Relaxed structures from a DFT study of Cl on O's site in amorphous In-Ga-Zn oxide (In:Ga:Zn = 3:2:1)

They can include metastable forms and reference structures, such as a clean host or a free molecule. Learned potentials proposed many of the starting structures, and made any amorphous part.

A periodic cell (ClGa24In36O101Zn12, charge +1), relaxed in r2SCAN:
174
Lattice="13.0706 0 0 0 13.0706 0 0 0 13.0706" pbc="T T T"
Ga 10.971 2.059 0.148
O 7 12.284 0.124
O 12.09 9.264 0.244
O 10.393 12.065 0.329
Ga 5.475 11.243 0.378
Zn 8.186 2.528 0.724
O 8.739 9.196 0.699
In 12.296 11.363 0.738
O 6.261 1.769 0.906
O 0.584 2.998 0.857
O 10.283 3.637 0.91
O 3.231 1.343 0.98
O 4.522 4.038 1.068
Ga 7.846 5.868 1.136
Zn 0.601 8.339 1.1
O 3.843 11.757 1.091
Zn 4.552 5.984 1.172
In 10.498 8.078 1.25
O 5.887 9.734 1.369
In 2.539 3.497 1.509
O 6.434 6.915 1.496
O 11.486 1.146 1.642
O 7.67 4.137 1.632
Ga 0 5.389 1.593
O 0.958 12.239 1.6
O 9.647 6.08 1.698
Ga 7.159 0.107 1.798
In 3.77 9.484 2.043
O 1.763 5.411 2.117
O 12.346 7.122 2.162
Ga 4.127 0.309 2.277
O 8.524 1.278 2.287
O 1.66 9.373 2.313
O 8.285 11.685 2.364
In 10.064 12.779 2.385
In 5.979 3.344 2.478
O 4.034 7.371 2.519
In 7.762 9.744 2.472
Ga 10.25 4.47 2.634
In 12.829 2.282 2.712
O 11.56 11.249 2.793
O 12.154 4.355 2.861
O 5.741 12.626 2.87
O 4.649 1.93 3.327
O 9.873 8.661 3.274
Ga 1.26 12.388 3.407
O 1.652 2.985 3.474
O 5.063 4.964 3.531
Zn 2.501 6.612 3.463
In 5.924 6.926 3.665
O 2.958 13.05 3.702
Ga 11.062 9.922 3.946
O 0.043 0.623 4.001
Ga 12.139 7.062 4.048
O 7.259 8.504 3.95
O 4.253 10.081 3.978
O 7.781 5.919 4.149
Ga 1.171 9.47 4.099
Zn 8.872 1.905 4.172
O 9.922 3.529 4.161
Zn 2.792 1.782 4.392
O 12.504 8.85 4.372
O 9.808 0.159 4.533
O 7.072 2.784 4.539
Ga 8.941 7.32 4.509
Zn 0.934 4.39 4.622
O 10.593 6.297 4.647
O 0.464 6.233 4.813
O 1.149 11.153 4.782
In 5.416 11.599 4.752
Ga 5.598 1.793 4.94
O 2.216 8.16 4.859
Ga 4.385 4.61 5.158
O 2.757 5.422 5.252
O 7.355 10.928 5.29
In 11.789 12.749 5.271
O 10.779 10.815 5.488
O 4.077 2.783 5.621
Zn 7.471 4.598 5.567
Zn 3.872 8.91 5.625
O 5.351 7.545 5.696
O 5.746 0.292 5.922
O 12.709 3.671 5.896
In 10.747 4.548 5.935
In 6.809 9.044 6.096
In 9.013 11.72 6.127
Ga 1.763 6.811 6.177
O 8.671 8.073 6.155
O 5.674 4.855 6.422
O 4.958 10.329 6.538
Cl 1.744 1.26 6.551
O 11.331 1.355 6.569
O 8.887 4.571 6.848
O 12.635 11.958 7.009
Ga 12.831 2.304 7.067
O 8.741 0.341 7.347
O 3.172 7.702 7.294
In 1.556 11.718 7.381
In 4.801 6.387 7.551
In 3.919 2.97 7.673
O 0.812 6.642 7.708
O 11.218 8.239 7.714
In 11.899 10.153 7.723
In 6.756 0.613 7.813
O 9.719 10.639 7.939
Ga 10.304 1.101 8.044
O 5.862 2.434 8.08
O 11.279 4.943 8.112
In 9.198 8.519 8.108
O 7.152 9.121 8.229
Ga 4.811 10.998 8.228
O 3.412 12.195 8.173
O 1.048 9.843 8.269
O 3.574 4.85 8.368
Zn 12.086 6.684 8.36
O 12.789 2.063 8.853
In 9.206 4.952 8.907
O 6.125 12.084 8.895
In 1.879 7.913 8.973
O 9.854 2.532 9.114
O 2.947 2.34 9.325
O 1.061 12.557 9.322
O 5.56 6.862 9.395
O 4.602 9.635 9.497
O 10.774 0.035 9.58
O 8.976 7.047 9.59
Ga 6.15 8.586 9.637
Ga 6.392 3.01 9.761
In 11.814 3.592 9.796
O 7.39 4.514 9.784
Zn 9.852 11.227 9.772
O 11.91 10.413 9.938
In 2.948 0.382 9.987
O 7.218 1.391 10.083
O 12.723 7.451 10.194
In 2.96 4.282 10.305
In 0.934 10.705 10.382
In 12.703 0.436 10.482
O 2.462 6.379 10.548
In 9.216 1.13 10.627
O 0.639 4.129 10.712
O 10.369 4.675 10.7
O 2.259 9.023 10.751
O 8.49 12.159 10.893
In 6.372 12.65 10.946
O 5.179 3.762 10.987
O 9.471 9.55 11.023
In 6.224 5.744 11.065
In 11.493 8.814 11.213
Ga 3.848 10.123 11.199
O 4.634 0.734 11.297
Ga 8.7 7.745 11.321
O 6.872 8.221 11.336
O 2.779 11.63 11.264
O 1.493 1.111 11.548
In 0.498 6.093 11.492
O 12.041 2.131 11.696
O 5.51 10.853 11.662
Ga 3.038 7.518 11.993
O 0.143 11.9 12.005
Ga 0.903 2.797 12.092
O 2.691 3.519 12.277
O 8.038 5.974 12.328
O 10.32 7.362 12.28
O 4.69 6.569 12.357
O 9.307 1.681 12.536
In 4.61 2.38 12.608
In 10.258 5.254 12.603
In 8.819 10.992 12.641
O 3.874 9.036 12.814
O 12.338 5.407 13.003
O 1.52 7.192 12.978
In 2.142 12.738 13.011
Zn 5.867 8.235 13.062

A periodic cell (ClGa24In36O101Zn12, charge +1), relaxed in HSE06:
174
Lattice="13.0706 0 0 0 13.0706 0 0 0 13.0706" pbc="T T T"
Ga 10.956 2.066 0.145
O 12.082 9.26 0.24
O 7.012 12.258 0.158
O 10.369 12.061 0.343
Ga 5.468 11.245 0.378
Zn 8.149 2.496 0.712
O 8.755 9.222 0.712
In 12.272 11.362 0.717
O 6.233 1.761 0.91
O 0.594 2.981 0.85
O 10.279 3.652 0.89
O 3.228 1.346 0.974
O 4.494 4.036 1.08
Ga 7.841 5.855 1.109
Zn 0.6 8.336 1.087
O 3.852 11.772 1.095
Zn 4.566 5.985 1.173
In 10.489 8.075 1.251
O 5.88 9.733 1.361
In 2.525 3.498 1.506
O 6.442 6.909 1.496
O 11.458 1.165 1.646
O 7.636 4.128 1.592
Ga 13.063 5.395 1.594
O 0.943 12.221 1.569
O 9.635 6.073 1.687
Ga 7.158 0.079 1.828
O 1.757 5.41 2.096
In 3.793 9.464 2.064
O 12.334 7.119 2.156
Ga 4.124 0.32 2.278
O 8.515 1.263 2.28
O 1.694 9.331 2.307
O 8.276 11.681 2.443
In 10.059 12.774 2.395
In 5.962 3.346 2.469
O 4.05 7.363 2.54
In 7.752 9.743 2.455
Ga 10.251 4.463 2.612
In 12.828 2.276 2.692
O 12.148 4.343 2.842
O 11.542 11.237 2.758
O 5.73 12.649 2.902
O 4.637 1.946 3.331
O 9.89 8.646 3.273
Ga 1.245 12.393 3.374
O 1.631 2.994 3.47
O 5.092 4.965 3.547
Zn 2.498 6.603 3.464
O 2.927 0.007 3.672
In 5.946 6.927 3.672
O 7.261 8.523 3.943
Ga 11.07 9.924 3.93
O 0.023 0.618 3.975
Ga 12.145 7.067 4.044
O 4.283 10.093 3.975
Ga 1.178 9.466 4.081
Zn 8.876 1.917 4.155
O 9.907 3.558 4.154
O 7.79 5.94 4.169
O 12.511 8.852 4.346
Zn 2.78 1.795 4.388
O 9.829 0.176 4.531
O 7.064 2.78 4.536
Ga 8.956 7.333 4.511
Zn 0.907 4.386 4.638
O 10.612 6.316 4.678
O 1.135 11.152 4.719
O 0.495 6.247 4.775
In 5.441 11.596 4.764
Ga 5.59 1.795 4.931
O 2.223 8.18 4.876
Ga 4.386 4.608 5.159
O 2.762 5.422 5.255
In 11.806 12.743 5.269
O 7.352 10.939 5.352
O 10.776 10.837 5.453
O 4.075 2.784 5.634
Zn 7.469 4.6 5.572
Zn 3.893 8.912 5.617
O 5.373 7.553 5.704
O 5.744 0.3 5.917
O 12.675 3.679 5.917
In 10.729 4.565 5.937
O 8.678 8.095 6.146
In 6.817 9.046 6.101
In 9.033 11.723 6.118
Ga 1.778 6.82 6.17
O 5.665 4.861 6.427
O 4.953 10.34 6.545
Cl 1.724 1.266 6.552
O 11.351 1.307 6.597
O 8.89 4.581 6.859
O 12.662 11.904 6.979
Ga 12.817 2.305 7.077
O 3.189 7.682 7.305
O 8.743 0.322 7.353
In 1.552 11.734 7.437
In 4.811 6.382 7.562
In 3.948 2.97 7.682
O 0.814 6.683 7.694
O 11.225 8.246 7.719
In 6.763 0.607 7.793
In 11.921 10.141 7.757
O 9.746 10.635 7.933
Ga 10.304 1.08 8.057
O 5.874 2.415 8.096
O 11.268 4.948 8.131
In 9.21 8.522 8.089
O 7.168 9.114 8.225
Ga 4.809 11.008 8.23
O 3.402 12.197 8.201
O 1.065 9.853 8.296
O 3.603 4.837 8.387
Zn 12.092 6.687 8.369
O 12.776 2.073 8.862
In 9.203 4.963 8.914
O 6.116 12.105 8.888
In 1.894 7.919 8.964
O 9.855 2.506 9.122
O 2.953 2.334 9.312
O 1.05 12.562 9.348
O 5.582 6.867 9.393
O 4.623 9.65 9.504
O 10.772 0.024 9.6
O 8.99 7.059 9.577
Ga 6.163 8.592 9.632
Ga 6.405 3.001 9.771
In 11.8 3.591 9.801
O 7.387 4.514 9.771
Zn 9.844 11.217 9.771
O 11.93 10.382 9.95
In 2.939 0.392 10.005
O 7.223 1.388 10.103
O 12.701 7.427 10.22
In 2.95 4.27 10.298
In 0.935 10.705 10.4
In 12.694 0.436 10.5
O 2.462 6.374 10.54
In 9.212 1.118 10.63
O 0.628 4.127 10.719
O 10.348 4.65 10.707
O 2.267 9.023 10.736
O 8.474 12.155 10.896
In 6.364 12.657 10.934
O 5.195 3.751 10.997
O 9.487 9.554 11.034
In 6.215 5.728 11.053
In 11.49 8.8 11.222
Ga 3.849 10.13 11.198
O 4.632 0.741 11.291
Ga 8.697 7.744 11.306
O 6.887 8.26 11.329
O 2.765 11.627 11.281
In 0.512 6.088 11.493
O 1.49 1.101 11.559
O 12.042 2.123 11.703
O 5.495 10.889 11.663
Ga 3.046 7.518 11.978
O 0.114 11.9 11.993
Ga 0.904 2.79 12.087
O 2.693 3.509 12.257
O 8.02 5.984 12.305
O 4.698 6.566 12.348
O 10.301 7.362 12.288
O 9.304 1.697 12.52
In 4.601 2.377 12.611
In 10.272 5.263 12.594
In 8.82 10.991 12.631
O 3.889 9.031 12.794
O 12.345 5.415 12.999
O 1.527 7.2 12.957
Zn 5.868 8.228 13.048
In 2.145 12.739 13.019

A periodic cell (ClGa24In36O101Zn12, charge -1), relaxed in r2SCAN:
174
Lattice="13.0706 0 0 0 13.0706 0 0 0 13.0706" pbc="T T T"
O 6.975 12.276 0.103
Ga 10.844 2.11 0.193
O 12.081 9.301 0.19
O 10.322 12.105 0.272
Ga 5.439 11.248 0.352
Zn 8.055 2.545 0.696
O 8.721 9.236 0.69
In 12.241 11.41 0.657
O 0.653 2.981 0.85
O 3.214 1.337 0.984
O 6.19 1.715 1.014
O 10.256 3.702 1.012
O 4.463 4.01 1.12
Ga 7.757 5.864 1.149
Zn 0.577 8.401 1.104
O 3.793 11.736 1.057
Zn 4.428 5.963 1.183
In 10.479 8.146 1.23
O 5.851 9.72 1.326
Ga 0.03 5.384 1.54
O 6.324 6.887 1.501
O 0.933 12.193 1.541
O 11.45 1.137 1.602
In 2.557 3.408 1.621
O 7.521 4.136 1.59
O 9.557 6.147 1.67
Ga 7.121 0.099 1.784
O 1.817 5.386 1.956
In 3.746 9.483 2.028
O 12.336 7.13 2.064
O 8.515 1.26 2.233
Ga 4.075 0.298 2.317
O 1.655 9.279 2.433
O 8.242 11.69 2.384
In 10.05 12.752 2.387
In 7.731 9.745 2.466
In 5.911 3.301 2.563
O 3.951 7.357 2.564
In 12.787 2.292 2.675
O 11.497 11.173 2.68
O 12.215 4.367 2.844
Ga 10.303 4.668 2.785
O 5.691 12.573 2.82
O 9.889 8.679 3.265
Zn 2.4 6.593 3.413
Ga 1.137 12.373 3.377
O 4.617 1.878 3.474
O 1.627 2.944 3.501
O 5.011 4.891 3.639
O 2.823 13.059 3.647
In 5.892 6.843 3.686
O 12.94 0.582 3.891
O 7.297 8.403 3.875
O 4.316 10.133 3.908
Ga 12.156 7.029 3.956
Ga 11.063 9.956 3.966
Zn 8.778 1.865 4.118
O 9.949 3.408 4.08
O 7.799 5.838 4.121
Ga 1.143 9.449 4.222
O 10.592 6.136 4.308
Ga 8.968 7.264 4.416
O 12.467 8.812 4.389
O 9.752 0.153 4.521
Zn 2.75 1.742 4.518
O 0.677 6.347 4.494
O 7.051 2.789 4.616
Zn 0.986 4.418 4.615
In 5.555 11.584 4.724
O 1.072 11.174 4.817
Ga 5.559 1.841 5.146
O 2.234 8.335 5.174
O 7.468 10.824 5.236
Ga 4.386 4.553 5.313
O 2.763 5.374 5.276
In 11.693 0.047 5.437
Zn 3.998 8.949 5.481
O 10.814 10.854 5.503
Zn 7.563 4.602 5.613
O 5.336 7.538 5.623
O 4.014 2.76 5.813
O 5.894 0.232 5.894
O 12.845 3.818 5.95
In 10.772 3.914 5.954
O 8.708 7.95 6.104
In 6.85 8.944 6.052
Ga 1.92 6.781 6.204
In 9.035 11.735 6.165
Cl 1.487 1.173 6.406
O 11.026 1.804 6.446
O 5.776 4.921 6.434
O 5.071 10.284 6.475
O 9.07 4.611 6.873
O 12.413 12.127 7.111
In 1.408 11.788 7.213
O 8.896 0.294 7.489
O 0.71 6.781 7.538
O 3.271 7.251 7.523
In 11.816 10.158 7.622
Ga 0.151 3.493 7.727
O 11.191 8.193 7.7
In 6.881 0.606 7.836
O 5.815 2.341 7.865
In 3.617 2.429 7.942
In 4.931 6.059 7.892
O 9.653 10.56 7.939
O 3.293 11.999 8.033
Ga 10.561 1.295 8.121
In 9.177 8.443 8.08
O 0.948 9.874 8.133
Ga 4.779 10.967 8.14
O 1.881 3.796 8.2
O 7.123 8.946 8.199
O 11.745 4.694 8.284
Zn 12.042 6.621 8.312
O 12.491 2.069 8.806
O 6.062 12.073 8.835
In 1.797 7.946 8.896
O 4.415 4.24 9.033
In 9.13 4.886 8.959
O 9.746 2.619 9.191
O 1.021 12.604 9.239
O 7.166 4.662 9.438
O 4.601 9.639 9.457
Ga 6.163 3.12 9.556
O 8.983 7.017 9.601
O 10.739 0.116 9.651
O 5.445 6.904 9.658
Ga 6.137 8.602 9.681
Zn 9.837 11.286 9.717
In 2.968 0.395 9.809
O 11.877 10.443 9.87
O 7.091 1.421 9.957
In 11.629 3.47 10.123
In 2.64 4.367 10.12
O 12.663 7.473 10.134
In 0.912 10.747 10.249
In 12.69 0.438 10.476
O 2.326 6.409 10.481
In 9.053 1.134 10.581
O 2.212 9.048 10.655
O 0.514 4.13 10.811
O 10.242 4.781 10.756
O 8.407 12.167 10.834
In 6.273 12.674 10.876
O 9.457 9.579 10.995
In 6.18 5.607 11.146
Ga 3.808 10.139 11.13
In 11.462 8.861 11.167
O 2.746 11.652 11.15
O 4.538 0.691 11.349
Ga 8.675 7.76 11.316
O 5.783 3.561 11.37
O 6.904 8.381 11.377
O 1.482 1.128 11.462
In 0.373 6.154 11.487
O 5.451 10.878 11.634
O 12.008 2.107 11.793
Ga 2.987 7.52 11.935
O 0.136 11.909 11.942
O 2.774 3.478 12.036
Ga 0.967 2.79 12.112
O 7.971 6.021 12.33
O 10.304 7.392 12.27
O 4.596 6.548 12.376
O 9.218 1.854 12.453
In 4.628 2.372 12.615
In 8.758 11 12.586
In 10.179 5.295 12.697
O 3.814 9.042 12.748
O 1.447 7.266 12.917
In 2.158 12.732 12.937
O 12.285 5.369 12.987
Zn 5.809 8.21 13.029

A periodic cell (ClGa24In36O101Zn12, charge -1), relaxed in HSE06:
174
Lattice="13.0706 0 0 0 13.0706 0 0 0 13.0706" pbc="T T T"
O 6.979 12.254 0.127
Ga 10.831 2.131 0.201
O 12.071 9.301 0.193
Ga 5.43 11.247 0.339
O 10.309 12.098 0.288
Zn 8.022 2.526 0.686
O 8.731 9.261 0.686
In 12.225 11.409 0.653
O 0.663 2.966 0.854
O 3.211 1.336 0.979
O 6.167 1.707 1.019
O 10.259 3.727 1.01
O 4.434 4.002 1.128
Ga 7.755 5.853 1.124
Zn 0.581 8.395 1.095
O 3.798 11.743 1.055
Zn 4.438 5.96 1.176
In 10.469 8.149 1.225
O 5.84 9.718 1.311
Ga 0.023 5.383 1.543
O 6.33 6.879 1.489
O 0.918 12.192 1.528
O 11.423 1.16 1.613
In 2.546 3.4 1.642
O 7.489 4.131 1.563
O 9.545 6.152 1.653
Ga 7.11 0.085 1.797
O 1.807 5.376 1.95
O 12.338 7.128 2.049
In 3.762 9.474 2.041
O 8.5 1.252 2.224
Ga 4.073 0.306 2.316
O 1.68 9.265 2.42
In 7.722 9.754 2.432
O 8.229 11.693 2.434
In 10.037 12.754 2.39
In 5.894 3.308 2.555
O 3.959 7.357 2.558
In 12.785 2.286 2.667
O 11.491 11.194 2.67
O 12.215 4.356 2.839
Ga 10.309 4.69 2.796
O 5.682 12.598 2.845
O 9.912 8.691 3.244
Zn 2.416 6.564 3.411
Ga 1.128 12.383 3.363
O 4.606 1.899 3.476
O 1.607 2.954 3.509
O 2.802 0.018 3.622
O 5.029 4.901 3.644
In 5.917 6.851 3.667
O 7.326 8.416 3.841
O 12.933 0.588 3.89
Ga 12.158 7.047 3.939
O 4.333 10.169 3.892
Ga 11.071 9.971 3.95
Zn 8.773 1.876 4.096
O 9.941 3.429 4.089
O 7.801 5.855 4.132
Ga 1.151 9.45 4.202
O 10.588 6.163 4.256
Ga 8.971 7.286 4.391
O 12.474 8.825 4.357
O 9.761 0.169 4.514
Zn 2.744 1.756 4.521
O 0.67 6.357 4.493
O 7.044 2.795 4.617
Zn 0.941 4.426 4.627
In 5.575 11.594 4.736
O 1.074 11.172 4.774
Ga 5.552 1.852 5.137
O 2.234 8.353 5.182
Ga 4.388 4.569 5.311
O 2.76 5.385 5.26
O 7.46 10.833 5.286
In 11.694 0.018 5.425
Zn 4.006 8.974 5.444
O 10.805 10.877 5.476
Zn 7.563 4.618 5.622
O 5.349 7.581 5.558
O 4.023 2.776 5.826
O 5.887 0.25 5.892
In 10.754 3.84 5.973
O 12.818 3.82 5.982
In 6.852 8.943 6.044
O 8.712 7.963 6.081
Ga 1.934 6.794 6.197
In 9.045 11.73 6.171
Cl 1.497 1.157 6.409
O 5.761 4.96 6.44
O 11.035 1.759 6.466
O 5.063 10.299 6.473
O 9.085 4.588 6.894
O 12.43 12.088 7.085
In 1.408 11.799 7.257
O 8.887 0.277 7.49
O 0.736 6.816 7.542
O 3.294 7.224 7.526
O 11.201 8.194 7.692
In 11.834 10.147 7.656
In 6.882 0.608 7.826
Ga 0.141 3.498 7.756
O 5.807 2.327 7.9
In 4.91 6.008 7.947
O 9.674 10.545 7.934
In 3.616 2.42 7.954
In 9.19 8.429 8.049
Ga 10.569 1.28 8.144
O 0.961 9.882 8.147
Ga 4.782 10.97 8.138
O 3.283 11.985 8.075
O 1.874 3.783 8.214
O 7.139 8.927 8.182
O 11.772 4.7 8.337
Zn 12.072 6.634 8.331
O 12.481 2.069 8.827
O 6.063 12.082 8.823
In 1.837 7.96 8.88
In 9.122 4.873 8.977
O 4.399 4.224 9.058
O 9.751 2.601 9.202
O 1.007 12.605 9.265
O 7.168 4.634 9.455
O 4.623 9.639 9.455
Ga 6.173 3.09 9.584
O 8.999 7.014 9.582
O 10.74 0.105 9.668
O 5.484 6.888 9.664
Ga 6.153 8.593 9.664
Zn 9.823 11.272 9.715
In 2.957 0.402 9.823
O 11.897 10.417 9.879
O 7.109 1.407 9.961
In 11.627 3.469 10.142
In 2.619 4.359 10.122
O 12.64 7.46 10.169
In 0.914 10.747 10.261
In 12.683 0.433 10.504
O 2.33 6.406 10.471
In 9.059 1.128 10.594
O 2.218 9.052 10.631
O 0.509 4.128 10.834
O 10.211 4.743 10.776
O 8.399 12.168 10.842
In 6.27 12.674 10.855
O 9.473 9.586 11
Ga 3.812 10.144 11.117
In 6.182 5.581 11.152
In 11.461 8.858 11.18
O 2.735 11.647 11.171
O 4.55 0.701 11.328
Ga 8.677 7.759 11.293
O 5.783 3.547 11.385
O 6.922 8.407 11.36
O 1.472 1.112 11.487
In 0.389 6.155 11.491
O 5.443 10.905 11.623
O 11.999 2.104 11.801
Ga 3 7.515 11.922
O 0.114 11.898 11.941
O 2.777 3.457 12.011
Ga 0.975 2.781 12.119
O 7.957 6.027 12.312
O 10.287 7.396 12.272
O 4.603 6.538 12.365
O 9.216 1.862 12.452
In 4.612 2.362 12.615
In 8.761 11.005 12.577
In 10.195 5.308 12.697
O 3.834 9.034 12.712
O 1.462 7.272 12.899
In 2.151 12.722 12.949
O 12.294 5.381 12.985
Zn 5.811 8.206 13.004

A periodic cell (Ga24In36O102Zn12), relaxed in r2SCAN:
174
Lattice="13.0706 0 0 0 13.0706 0 0 0 13.0706" pbc="T T T"
O 6.964 12.311 0.108
Ga 10.962 2.159 0.224
O 12.083 9.266 0.217
O 10.342 12.083 0.291
Ga 5.449 11.263 0.356
Zn 8.164 2.554 0.7
O 8.71 9.209 0.658
In 12.247 11.365 0.702
O 6.236 1.783 0.836
O 3.206 1.329 0.931
O 0.713 3.046 0.934
O 4.457 4.034 1.028
Ga 7.824 5.909 1.035
O 10.332 3.711 1.074
Zn 4.467 5.983 1.112
Zn 0.603 8.338 1.083
O 3.827 11.763 1.106
In 10.489 8.108 1.226
O 5.873 9.748 1.331
O 6.393 6.916 1.445
O 7.583 4.181 1.485
O 11.497 1.14 1.641
Ga 0.122 5.319 1.563
O 9.6 6.147 1.62
O 0.923 12.218 1.567
Ga 7.11 0.136 1.779
In 2.634 3.36 1.812
In 3.767 9.502 2.034
O 1.879 5.37 2.122
O 12.42 7.075 2.094
Ga 4.046 0.352 2.319
O 8.498 1.294 2.253
O 1.656 9.389 2.299
In 5.973 3.367 2.419
O 8.227 11.711 2.366
In 10.038 12.778 2.373
O 4.031 7.391 2.482
In 7.773 9.747 2.452
In 12.794 2.319 2.737
O 11.521 11.226 2.722
O 12.265 4.39 2.906
Ga 10.364 4.681 2.881
O 5.698 12.728 2.918
O 4.556 2.026 3.209
O 9.839 8.738 3.226
Ga 1.177 12.344 3.38
O 4.984 4.952 3.488
Zn 2.55 6.581 3.466
O 1.612 2.913 3.648
In 5.906 6.886 3.619
O 2.854 0.006 3.705
O 7.261 8.453 3.894
Ga 11.069 9.946 3.945
O 0.005 0.621 3.979
Ga 12.156 6.979 3.975
O 4.281 10.075 3.968
Zn 8.844 1.931 4.132
O 7.735 5.847 4.148
Ga 1.134 9.445 4.083
O 10.122 3.394 4.223
O 10.516 6.192 4.213
O 12.472 8.788 4.313
Ga 8.929 7.265 4.409
O 9.77 0.167 4.513
O 6.998 2.758 4.471
In 5.465 11.584 4.747
Zn 2.291 1.522 4.834
Ga 5.474 1.753 4.809
O 2.195 8.129 4.817
O 1.083 11.127 4.775
Zn 0.967 4.318 4.865
O 0.379 6.157 4.917
Ga 4.346 4.517 5.11
O 2.771 5.435 5.264
O 7.404 10.899 5.28
In 11.727 13.016 5.378
O 10.84 10.864 5.479
O 3.949 2.698 5.578
Zn 7.524 4.541 5.597
Zn 3.867 8.913 5.608
O 5.355 7.529 5.662
O 5.772 0.313 5.866
In 6.841 9.007 6.048
O 8.699 7.983 6.083
In 9.055 11.723 6.145
Ga 1.733 6.813 6.159
In 10.92 3.775 6.259
O 0.122 3.504 6.394
O 5.638 4.771 6.386
O 1.576 0.931 6.512
O 11.15 1.66 6.518
O 4.971 10.335 6.517
O 8.957 4.347 6.857
O 12.434 12.153 7.122
O 3.171 7.71 7.251
In 1.458 11.997 7.264
O 8.854 0.294 7.455
In 4.8 6.373 7.483
Ga 0.737 2.192 7.563
In 3.943 2.948 7.613
O 11.261 8.24 7.628
In 11.895 10.196 7.647
In 6.849 0.617 7.732
O 0.823 6.663 7.716
O 9.706 10.582 7.92
In 9.235 8.464 8.036
Ga 10.539 1.132 8.136
O 5.787 2.326 8.149
O 1.038 9.984 8.124
O 11.296 4.874 8.165
O 7.182 9.065 8.161
Ga 4.77 11.066 8.18
O 3.37 12.245 8.177
Zn 12.07 6.651 8.282
O 3.631 4.81 8.366
O 2.367 2.345 8.817
O 6.135 12.114 8.822
O 12.573 1.886 8.888
In 9.216 4.906 8.916
In 1.848 8.016 8.896
O 9.872 2.519 9.195
O 5.528 6.891 9.333
O 1.003 12.638 9.305
O 9 7.022 9.539
O 4.61 9.685 9.451
Ga 6.143 8.613 9.572
O 7.344 4.53 9.69
Zn 9.814 11.213 9.735
O 10.767 13.065 9.677
Ga 6.385 3 9.77
In 2.866 0.444 9.906
In 11.788 3.558 9.858
O 11.915 10.397 9.89
O 7.23 1.416 10.127
O 12.689 7.463 10.139
In 2.857 4.353 10.216
In 0.918 10.76 10.272
O 2.425 6.444 10.476
In 12.669 0.436 10.597
In 9.203 1.095 10.657
O 0.624 4.144 10.662
O 2.223 9.086 10.671
O 10.358 4.692 10.758
O 5.149 3.786 10.928
O 8.43 12.143 10.865
In 6.31 12.696 10.871
In 6.184 5.758 10.992
O 9.462 9.542 10.991
O 4.576 0.893 11.078
Ga 3.821 10.167 11.138
In 11.481 8.822 11.18
O 2.757 11.678 11.225
Ga 8.694 7.715 11.275
O 6.863 8.274 11.273
In 0.468 6.13 11.442
O 1.494 1.143 11.542
O 5.454 10.941 11.628
O 12.089 2.199 11.8
Ga 3.026 7.545 11.93
O 0.131 11.896 11.986
Ga 0.935 2.845 12.141
O 2.709 3.524 12.104
O 7.991 6.029 12.231
O 4.662 6.582 12.304
O 10.331 7.356 12.254
O 9.342 1.808 12.518
In 4.551 2.429 12.563
In 8.774 10.989 12.6
In 10.315 5.253 12.68
O 3.867 9.062 12.73
O 1.522 7.211 12.932
O 12.42 5.327 12.98
Zn 5.854 8.242 13.011
In 2.119 12.725 12.991
